Relaxed structures from a DFT study of the reaction Zr-O + H2O → Zr-OH + H-O of one molecule with one Zr-O bond in amorphous ZrO2

They can include metastable forms, forms that only their symmetry keeps from distorting, and reference structures, such as a clean host or a free molecule. Many lattices were held, and may come from another functional. Learned potentials proposed many of the starting structures, and made any amorphous part.

A cell of the film with the gas or its products, at a minimum along the reaction's path (2 H, 73 O and 36 Zr atoms), relaxed in r2SCAN+rVV10:
111
Lattice="10.9329 -0.1221 0.1613 -0.1143 11.279 0.0718 0.1602 0.0705 10.8612" pbc="T T T"
Zr 4.048 4.749 0.12
O 1.698 11.17 0.12
Zr 5.839 1.2 0.191
O 4.248 2.744 0.368
Zr 10.226 4.651 0.371
O 5.159 10.082 0.437
O 10.114 1.365 0.64
O 6.245 7.685 0.58
O 3.616 6.722 0.74
O 2.801 8.977 0.723
Zr 9.367 7.78 0.992
O 0.335 8.567 0.984
O 1.557 2.458 1.108
Zr 8.722 11.139 1.143
O 0.872 5.63 1.155
O 8.573 5.695 1.201
O 5.804 5.107 1.267
Zr 4.612 8.384 1.736
O 7.299 0.868 1.818
O 4.769 0.864 1.96
O 8.39 9.221 2.039
Zr 1.486 9.975 2.047
O 3.389 4.494 2.083
Zr 3.356 2.297 2.238
O 10.053 3.664 2.271
Zr 0.194 1.996 2.59
O 10.35 11.131 2.659
O 2.081 0.565 2.892
Zr 1.587 5.108 3
O 5.976 9.357 3.002
O 9.47 7.131 3.081
O 3.117 9.328 3.22
Zr 6.095 0.082 3.343
Zr 5.223 5.076 3.317
O 4.549 7.044 3.299
O 6.949 3.881 3.407
Zr 8.613 5.036 3.372
O 1.536 7.136 3.364
O 1.733 3.118 3.6
O 7.091 6.443 3.73
O 4.452 3.028 3.843
Zr 7.655 8.428 3.892
O 0.706 9.557 3.978
O 8.054 10.726 4.262
O 10.782 5.236 4.364
O 4.468 0.134 4.507
O 3 5.347 4.549
Zr 3.106 7.534 4.699
Zr 10.042 10.637 4.736
O 10.823 1.358 4.811
Zr 10.767 7.376 4.774
Zr 2.556 10.888 4.811
O 6.766 1.282 4.851
O 8.695 3.869 5.135
O 9.317 8.729 5.151
O 5.458 4.788 5.398
Zr 6.747 3.153 5.504
Zr 3.296 3.494 5.5
O 6.626 9.168 5.587
O 2.586 1.389 5.966
O 1.363 7.536 5.998
O 3.245 9.268 5.982
Zr 10.32 4.441 6.219
O 1.25 3.585 6.269
O 4.362 7.066 6.329
O 0.808 10.69 6.341
O 9.49 6.33 6.357
Zr 7.293 11.163 6.353
O 9.459 -0.007 6.615
O 4.878 2.589 6.581
Zr 0.514 1.532 6.716
Zr 5.358 8.7 7.016
O 5.364 10.912 7.091
O 7.379 1.68 7.294
O 7.119 4.276 7.347
O 3.471 4.665 7.307
Zr 5.427 5.546 7.342
O 9.918 2.83 7.449
Zr 1.642 9.023 7.44
Zr 4.143 1.009 7.551
O 6.536 7.158 7.698
O 0.191 5.493 7.815
O 10.426 8.45 7.913
O 7.698 9.822 8.149
O 2.815 10.665 8.16
Zr 1.762 4.325 8.306
Zr 9.574 6.664 8.413
O 2.154 2.247 8.465
Zr 9.664 10.244 8.509
Zr 8.105 3.028 8.55
O 10.795 0.723 8.791
O 5.145 9.053 9.045
O 2.512 8.136 9.053
O 0.67 9.861 9.393
O 4.664 0.734 9.513
O 8.769 4.927 9.53
O 5.55 5.273 9.482
O 0.359 3.63 9.803
O 2.558 5.361 9.849
O 8.294 7.516 9.916
Zr 3.663 10.13 9.95
H 0.329 9.177 10.001
Zr 6.922 9.327 10.058
H 1.175 10.518 10.094
Zr 1.034 1.702 10.176
O 7.129 2.74 10.244
O 7.569 0.028 10.314
O 10.742 6.669 10.293
O 9.273 9.689 10.543
Zr 7.118 5.908 10.653
Zr 1.973 7.233 10.811

A cell of the film with the gas or its products, at a minimum along the reaction's path (2 H, 73 O and 36 Zr atoms), relaxed in r2SCAN+rVV10:
111
Lattice="10.9329 -0.1221 0.1613 -0.1143 11.279 0.0718 0.1602 0.0705 10.8612" pbc="T T T"
Zr 5.963 1.214 0.235
O 2.249 -0.004 0.293
O 4.309 2.705 0.346
Zr 10.263 4.575 0.284
O 9.937 1.228 0.502
O 6.066 7.53 0.453
O 5.156 9.992 0.478
O 3.55 6.617 0.78
O 2.842 8.896 0.754
Zr 9.478 7.703 0.907
O 1.48 2.335 1.038
O 0.411 8.579 0.976
O 8.605 5.64 1.141
O 5.798 5.036 1.233
O 0.818 5.609 1.162
Zr 8.633 10.885 1.44
Zr 4.607 8.31 1.725
O 8.039 8.874 1.729
O 7.322 0.924 1.871
O 4.848 0.844 2.001
O 3.367 4.403 2.04
Zr 1.584 10.009 2.033
Zr 3.345 2.203 2.16
O 9.98 3.581 2.168
O 10.528 11.106 2.478
Zr 0.19 2.028 2.559
O 2.137 0.566 3.016
Zr 1.632 5.123 2.986
O 9.481 7.158 3.035
O 5.908 9.32 3.041
Zr 5.193 5.013 3.259
Zr 8.632 5.034 3.291
O 4.534 6.98 3.312
O 3.133 9.33 3.287
Zr 6.159 0.033 3.409
O 6.945 3.828 3.356
O 1.572 7.131 3.379
O 1.669 3.111 3.543
O 8.246 10.555 3.6
O 7.09 6.397 3.664
O 4.435 2.981 3.796
Zr 7.634 8.371 3.808
O 0.645 9.511 3.928
O 10.776 5.241 4.295
O 4.581 0.205 4.599
O 2.984 5.303 4.57
Zr 10.034 10.577 4.638
O 10.703 1.339 4.723
Zr 10.783 7.407 4.741
Zr 3.122 7.518 4.742
Zr 2.676 10.895 4.844
O 7.094 1.156 4.924
O 8.684 3.968 5.071
O 9.268 8.726 5.113
O 5.449 4.748 5.343
Zr 6.774 3.133 5.36
Zr 3.33 3.428 5.496
O 6.695 9.319 5.539
O 2.601 1.417 5.995
O 1.353 7.61 6.005
O 3.316 9.24 6.014
Zr 10.346 4.481 6.179
O 0.894 10.722 6.248
O 1.234 3.523 6.296
O 9.573 6.387 6.366
O 4.397 7.026 6.354
O 4.98 2.498 6.468
Zr 0.425 1.501 6.552
Zr 7.287 11.168 6.631
O 9.372 11.164 6.62
Zr 5.44 8.665 7.017
O 5.35 10.843 7.142
O 9.783 2.841 7.237
O 7.109 4.149 7.255
O 3.502 4.534 7.326
Zr 5.463 5.479 7.304
Zr 1.655 9.14 7.45
Zr 4.222 1.033 7.629
O 6.614 7.082 7.626
O 7.295 1.487 7.711
O 0.209 5.429 7.827
O 10.509 8.554 8.061
O 2.911 10.701 8.143
Zr 1.761 4.209 8.343
O 7.73 9.781 8.251
Zr 9.644 6.706 8.41
Zr 8.174 3.043 8.537
O 10.676 0.913 8.62
O 2.332 2.166 8.639
Zr 9.696 10.32 8.699
O 5.169 8.997 9.036
O 2.397 8.281 9.134
O 8.792 4.956 9.439
O 5.578 5.173 9.438
O 4.82 0.692 9.539
O 0.742 10.435 9.464
O 0.316 3.426 9.778
O 2.521 5.332 9.823
O 8.313 7.493 9.939
Zr 3.663 10.14 9.996
Zr 1.147 1.354 10.077
Zr 6.921 9.247 10.144
H 0.686 9.786 10.19
O 10.78 6.619 10.26
O 7.432 2.707 10.38
Zr 7.131 5.857 10.628
O 9.419 9.652 10.634
O 7.507 11.187 10.554
Zr 1.952 7.231 10.822
Zr 4.202 4.778 10.94
H 9.405 1.871 10.972

A cell of the film after the reaction (2 H, 73 O and 36 Zr atoms), relaxed in r2SCAN+rVV10:
111
Lattice="10.9329 -0.1221 0.1613 -0.1143 11.279 0.0718 0.1602 0.0705 10.8612" pbc="T T T"
Zr 5.781 1.099 0.157
O 4.304 2.679 0.339
O 5.104 10.083 0.312
Zr 10.248 4.661 0.355
O 6.024 7.567 0.401
H 8.989 1.998 0.593
O 3.572 6.66 0.744
O 2.85 8.957 0.7
O 9.759 1.494 0.926
Zr 9.556 7.76 0.916
O 1.438 2.27 1.018
O 0.905 5.593 1.142
O 5.84 5.05 1.241
O 8.595 5.709 1.179
O 0.518 8.338 1.183
Zr 8.658 10.849 1.467
O 7.191 0.781 1.701
Zr 4.568 8.351 1.72
O 8.111 8.87 1.728
Zr 1.49 10.015 1.909
O 4.727 0.776 1.971
O 3.39 4.424 2.03
Zr 3.316 2.24 2.164
O 10.045 3.72 2.272
O 10.544 11.096 2.503
Zr 0.167 2.041 2.589
O 2.134 0.542 2.937
O 5.936 9.346 2.942
Zr 1.631 5.109 2.98
O 9.483 7.146 3.07
O 3.134 9.326 3.199
Zr 5.255 4.998 3.3
O 4.562 6.995 3.265
Zr 6.126 0.049 3.354
O 6.999 3.82 3.4
Zr 8.641 5.023 3.356
O 1.613 7.081 3.425
O 1.705 3.108 3.517
O 8.261 10.596 3.623
O 7.089 6.41 3.708
O 4.443 2.964 3.773
Zr 7.67 8.376 3.773
O 0.634 9.423 3.804
O 10.81 5.254 4.349
O 3.085 5.282 4.532
Zr 10.144 10.569 4.638
O 4.6 0.183 4.654
O 10.78 1.344 4.744
Zr 10.778 7.393 4.708
Zr 3.168 7.46 4.723
Zr 2.694 10.811 4.708
O 7.088 1.15 4.824
O 8.748 3.924 5.13
O 9.289 8.762 5.121
O 5.528 4.686 5.384
O 6.691 9.272 5.45
Zr 6.868 3.081 5.516
Zr 3.368 3.444 5.491
O 2.624 1.397 5.941
O 1.351 7.559 6.012
O 3.346 9.185 5.959
O 0.932 10.66 5.976
O 1.318 3.613 6.223
Zr 10.386 4.488 6.218
O 4.503 6.96 6.285
O 9.567 6.411 6.383
O 4.993 2.502 6.485
Zr 7.422 11.111 6.461
Zr 0.539 1.461 6.603
O 9.463 11.214 6.701
Zr 5.447 8.63 6.933
O 5.473 10.81 7.095
O 10.019 2.785 7.295
O 7.201 4.149 7.348
Zr 1.49 9.092 7.331
Zr 4.276 0.908 7.391
O 7.415 1.589 7.375
O 3.562 4.515 7.363
Zr 5.541 5.424 7.358
O 0.22 5.482 7.842
O 6.58 7.128 7.819
O 2.781 10.7 8.024
O 7.666 9.727 8.114
O 10.458 8.629 8.162
Zr 1.753 4.232 8.309
Zr 9.646 6.768 8.415
H 1.54 11.13 8.392
O 1.892 2.173 8.469
O 0.515 11.305 8.463
Zr 8.337 2.84 8.637
O 4.919 8.995 8.901
Zr 9.406 10.465 8.972
O 2.188 8.446 9.138
O 9.702 1.197 9.292
O 4.677 0.719 9.386
O 8.775 4.929 9.513
O 5.609 5.161 9.48
O 0.262 3.545 9.826
O 2.563 5.345 9.798
Zr 6.67 9.127 9.936
Zr 3.499 10.188 9.919
O 8.374 7.64 9.974
Zr 0.712 1.507 10.073
O 7.283 2.497 10.287
O 10.784 6.638 10.282
O 7.69 10.834 10.425
Zr 7.162 5.897 10.64
Zr 1.962 7.244 10.793
Zr 4.222 4.796 10.95
O 9.996 9.855 10.854
O 1.882 11.213 10.903

A cell of the film with the gas or its products, at a minimum along the reaction's path (2 H, 73 O and 36 Zr atoms), relaxed in r2SCAN+rVV10:
111
Lattice="10.782 -0.2417 0.271 -0.2384 11.3992 0.0377 0.2715 0.0354 10.8581" pbc="T T T"
O 2.546 5.731 0.296
Zr 7.774 9.106 0.412
O 3.305 3.01 0.59
Zr 0.214 10.725 0.594
Zr 3.764 1.01 0.651
O 9.954 6.17 0.746
O 7.48 7.169 0.869
O 4.945 7.574 0.941
Zr 0.679 5.089 1.042
O 5.547 4.623 1.069
O 5.601 1.849 1.427
Zr 2.776 7.601 1.375
O 1.505 9.309 1.388
O 9.525 9.134 1.546
O 9.924 3.636 1.856
O 6.639 10.286 1.863
O 9.399 1.009 2.03
O 0.992 6.814 2.146
O 3.735 10.985 2.113
O 1.174 0.3 2.2
Zr 7.319 0.953 2.24
Zr 6.146 6.256 2.163
Zr 3.89 4.033 2.345
O 3.811 6.119 2.614
O 1.851 4.306 2.718
Zr 9.874 7.367 2.656
O 8.116 5.942 2.942
O 3.382 8.601 3.175
Zr 5.107 10.007 3.223
O 7.352 2.72 3.331
Zr 1.885 10.137 3.322
O 5.816 7.786 3.606
O 4.114 2.62 3.669
Zr 8.751 4.187 3.657
O 0.319 8.842 3.664
Zr 10.592 0.882 3.791
O 5.538 4.831 3.832
O 6.275 0.361 3.932
O 1.537 2.055 4.2
O 10.235 2.887 4.21
O 8.632 8.123 4.198
Zr 3.944 6.926 4.473
O 8.803 11.01 4.49
O 10.321 5.426 4.577
Zr 1.235 4.167 4.687
O 3.308 10.847 4.716
Zr 5.734 2.923 4.796
O 0.66 11.103 4.814
O 5.778 9.675 5.25
H 9.973 2.394 5.305
O 2.529 5.813 5.401
Zr 7.021 7.931 5.35
Zr 9.913 9.373 5.443
O 8.221 4.1 5.622
Zr 2.436 1.188 5.745
O 3.166 8.347 5.792
Zr 7.187 11.244 5.84
O 9.796 1.551 6.021
O 7.106 1.819 6.028
O 4.425 1.539 6.093
O 2.257 3.24 6.211
O 5.142 6.716 6.212
O 7.962 9.363 6.411
O 10.262 7.567 6.46
Zr 4.149 10.067 6.486
H 10.631 1.367 6.561
Zr 9.516 5.631 6.556
O 7.658 6.538 6.602
O 5.481 3.801 6.706
O 10.665 3.931 6.841
O 0.976 1.328 7.27
Zr 8.455 2.728 7.333
Zr 3.035 6.842 7.305
O 10.352 9.955 7.408
O 2.749 11.04 7.524
O 5.713 11.203 7.529
O 8.507 0.345 7.747
Zr 6.211 5.456 7.658
Zr 4.968 2.112 7.94
Zr 1.117 3.333 8.012
O 8.105 4.594 8.14
O 4.264 8.807 8.12
O 2.175 5.154 8.188
O 1.723 8.063 8.232
Zr 10.513 8.145 8.42
O 10.124 6.099 8.578
Zr 10.367 0.063 8.726
O 6.988 2.195 8.688
O 3.119 2.665 8.674
O 4.394 6.194 8.723
O 9.903 2.297 8.883
Zr 2.559 9.813 9.155
Zr 7.139 0.087 9.251
O 5.345 3.922 9.27
O 6.802 6.536 9.357
O 0.5 9.987 9.481
Zr 3.414 4.48 9.707
O 9.01 8.107 9.741
Zr 5.28 7.882 9.803
O 5.235 0.996 9.882
O 6.362 9.582 9.986
Zr 8.733 6.003 10.074
O 8.695 10.718 10.127
O 0.91 3.868 10.178
O 0.313 1.066 10.313
O 3.359 8.435 10.399
O 2.484 11.27 10.564
Zr 6.589 3.099 10.716
O 8.371 4.045 10.795
O 7.955 1.481 10.984
Zr 9.902 2.431 11.1

A cell of the film after the reaction (2 H, 73 O and 36 Zr atoms), relaxed in r2SCAN+rVV10:
111
Lattice="10.782 -0.2417 0.271 -0.2384 11.3992 0.0377 0.2715 0.0354 10.8581" pbc="T T T"
Zr 9.574 2.4 0.268
O 2.497 5.762 0.253
Zr 7.713 9.137 0.345
Zr 0.16 10.715 0.519
Zr 3.7 1.037 0.596
O 3.216 3.041 0.592
O 9.9 6.142 0.712
O 7.508 7.203 0.905
O 4.945 7.608 0.905
Zr 0.651 5.113 1.02
O 5.466 4.637 1.052
Zr 2.743 7.599 1.337
O 1.499 9.303 1.319
O 5.503 1.922 1.418
O 9.466 9.154 1.489
O 6.584 10.301 1.809
O 9.97 3.613 1.929
O 3.705 11.008 2.047
O 1.063 0.263 2.132
O 9.249 1.09 2.117
Zr 6.127 6.266 2.117
O 0.908 6.874 2.093
Zr 7.21 0.984 2.218
Zr 3.84 4.046 2.338
O 3.798 6.132 2.544
Zr 9.763 7.383 2.582
O 1.84 4.467 2.71
O 8.074 5.9 2.949
O 3.344 8.585 3.131
Zr 5.06 9.975 3.178
Zr 1.82 10.109 3.22
O 7.256 2.801 3.276
O 5.781 7.768 3.575
O 0.247 8.895 3.612
O 1.538 2.233 3.728
O 4.047 2.571 3.75
Zr 8.757 4.138 3.665
Zr 10.522 0.963 3.795
O 5.39 4.84 3.829
O 6.244 0.332 3.904
O 8.587 8.153 4.162
Zr 3.922 6.868 4.438
O 10.088 2.802 4.466
Zr 1.071 4.177 4.623
O 10.301 5.401 4.577
O 3.364 10.831 4.594
O 8.809 11.095 4.597
O 0.764 11.236 4.721
Zr 5.796 2.999 4.824
Zr 2.761 1.382 5.008
O 5.72 9.645 5.227
Zr 6.988 7.935 5.332
O 2.517 5.731 5.394
Zr 9.893 9.442 5.411
O 8.07 4.235 5.601
O 3.122 8.315 5.735
Zr 7.099 11.231 5.835
O 7.24 1.854 5.887
O 4.523 1.609 6.015
H 0.245 1.965 6.105
O 1.939 2.942 6.099
O 5.139 6.699 6.159
O 10.222 7.605 6.42
O 7.935 9.381 6.372
Zr 4.082 10.043 6.448
O 10.171 1.308 6.566
Zr 9.46 5.681 6.559
O 5.459 3.836 6.694
O 7.644 6.66 6.702
O 10.568 3.974 6.889
Zr 8.577 2.709 7.212
Zr 3.001 6.828 7.266
O 10.373 9.991 7.343
O 5.631 11.231 7.477
Zr 6.24 5.461 7.648
O 2.8 11.064 7.557
O 8.37 0.353 7.669
H 2.113 0.755 7.922
Zr 4.967 2.152 7.912
O 1.278 1.289 8.047
Zr 1.054 3.352 8.052
O 8.116 4.603 8.123
O 4.224 8.779 8.062
O 2.144 5.142 8.158
O 1.683 8.054 8.175
Zr 10.469 8.181 8.385
Zr 10.261 0.146 8.575
O 6.997 2.228 8.604
O 3.173 2.781 8.611
O 10.114 6.135 8.557
O 4.375 6.197 8.674
O 9.849 2.345 8.936
Zr 2.517 9.778 9.139
Zr 7.083 0.126 9.213
O 5.36 3.96 9.256
O 6.764 6.514 9.397
O 0.474 9.974 9.424
Zr 3.429 4.517 9.682
O 8.949 8.104 9.695
Zr 5.253 7.885 9.762
O 5.21 1.075 9.857
O 6.291 9.603 9.931
Zr 8.718 6 10.037
O 8.626 10.709 10.004
O 0.854 3.868 10.178
O 3.337 8.412 10.354
O 2.439 11.296 10.496
O 10.875 0.785 10.668
Zr 6.566 3.114 10.683
O 8.331 4.063 10.837
O 7.879 1.471 10.962
